Relaxed crystal structures

LiNi2O2F (P4/nmm), relaxed in r2SCAN+U:
{"group": "P4/nmm", "origin": 2, "cell": {"a": 2.933, "c": 12.409}, "sites": [["Li", "2c", 0.25, 0.25, 0.0829], ["Ni", "2c", 0.25, 0.25, 0.4149], ["Ni", "2c", 0.25, 0.25, 0.752], ["O", "2c", 0.25, 0.25, 0.2459], ["O", "2c", 0.25, 0.25, 0.5845], ["F", "2c", 0.25, 0.25, 0.9232]]}

LiNi3O4 (Cmmm), relaxed in r2SCAN+U:
{"group": "Cmmm", "cell": {"a": 8.316, "b": 5.888, "c": 2.878}, "sites": [["Li", "2a", 0, 0, 0], ["Ni", "2b", 0.5, 0, 0], ["Ni", "4f", 0.25, 0.25, 0.5], ["O", "4g", 0.2467, 0, 0], ["O", "4j", 0, 0.2817, 0.5]]}

Ni9O8F2 (R-3m), relaxed in r2SCAN+U:
{"group": "R-3m", "cell": {"a": 2.973, "c": 71.139}, "sites": [["Ni", "3a", 0, 0, 0], ["Ni", "6c", 0, 0, 0.7004], ["Ni", "6c", 0, 0, 0.4008], ["Ni", "6c", 0, 0, 0.1013], ["Ni", "6c", 0, 0, 0.8016], ["O", "6c", 0, 0, 0.3502], ["O", "6c", 0, 0, 0.0506], ["O", "6c", 0, 0, 0.7511], ["O", "6c", 0, 0, 0.4515], ["F", "6c", 0, 0, 0.1494]]}

Ni9O8F2 (C2/m), relaxed in r2SCAN+U:
{"group": "C2/m", "cell": {"a": 9.872, "b": 2.963, "c": 12.993, "beta": 101.34}, "sites": [["Ni", "4i", 0.3219, 0, 0.1057], ["Ni", "4i", 0.6026, 0, 0.2004], ["Ni", "4i", 0.9031, 0, 0.302], ["Ni", "4i", 0.2015, 0, 0.4001], ["Ni", "2d", 0.5, 0, 0.5], ["F", "4i", 0.6742, 0, 0.0548], ["O", "4i", 0.9553, 0, 0.159], ["O", "4i", 0.2512, 0, 0.2469], ["O", "4i", 0.5536, 0, 0.3516], ["O", "4i", 0.8502, 0, 0.4503]]}

Ni3O3F (R-3m), relaxed in r2SCAN+U:
{"group": "R-3m", "cell": {"a": 5.86, "c": 14.757}, "sites": [["Ni", "3a", 0, 0, 0], ["Ni", "9d", 0.5, 0, 0.5], ["Ni", "6c", 0, 0, 0.3943], ["F", "6c", 0, 0, 0.2504], ["O", "18h", 0.151, -0.151, 0.0937]]}

LiNi4O5 (C2/m), relaxed in r2SCAN+U:
{"group": "C2/m", "cell": {"a": 24.035, "b": 2.925, "c": 5.08, "beta": 94.23}, "sites": [["Ni", "2a", 0, 0, 0], ["Li", "4i", 0.1042, 0, 0.7034], ["Ni", "4i", 0.1992, 0, 0.3992], ["Ni", "4i", 0.3018, 0, 0.1044], ["Ni", "4i", 0.3994, 0, 0.8035], ["Ni", "2d", 0.5, 0, 0.5], ["O", "4i", 0.9544, 0, 0.6792], ["O", "4i", 0.8504, 0, 0.9494], ["O", "4i", 0.749, 0, 0.2496], ["O", "4i", 0.6512, 0, 0.5391], ["O", "4i", 0.5448, 0, 0.8618]]}

Ni9O8F2 (C2/m), relaxed in r2SCAN+U:
{"group": "C2/m", "cell": {"a": 21.34, "b": 2.956, "c": 5.868, "beta": 97.96}, "sites": [["Ni", "2c", 0, 0, 0.5], ["Ni", "4i", 0.2013, 0, 0.1015], ["Ni", "4i", 0.1996, 0, 0.5994], ["Ni", "4i", 0.3985, 0, 0.1882], ["Ni", "4i", 0.3985, 0, 0.7083], ["O", "4i", 0.106, 0, 0.0541], ["O", "4i", 0.0963, 0, 0.5487], ["O", "4i", 0.3001, 0, 0.1537], ["O", "4i", 0.2995, 0, 0.646], ["F", "4i", 0.5, 0, 0.2637]]}

Ni9O8F2 (C2/m), relaxed in r2SCAN+U:
{"group": "C2/m", "cell": {"a": 24.128, "b": 2.952, "c": 5.153, "beta": 92.81}, "sites": [["Ni", "4i", 0.1024, 0, 0.7128], ["Ni", "4i", 0.2002, 0, 0.4037], ["Ni", "4i", 0.3002, 0, 0.0927], ["Ni", "4i", 0.4022, 0, 0.7786], ["Ni", "2d", 0.5, 0, 0.5], ["O", "4i", 0.9468, 0, 0.6087], ["O", "4i", 0.8513, 0, 0.939], ["O", "4i", 0.75, 0, 0.2487], ["O", "4i", 0.6514, 0, 0.561], ["F", "4i", 0.5529, 0, 0.8591]]}
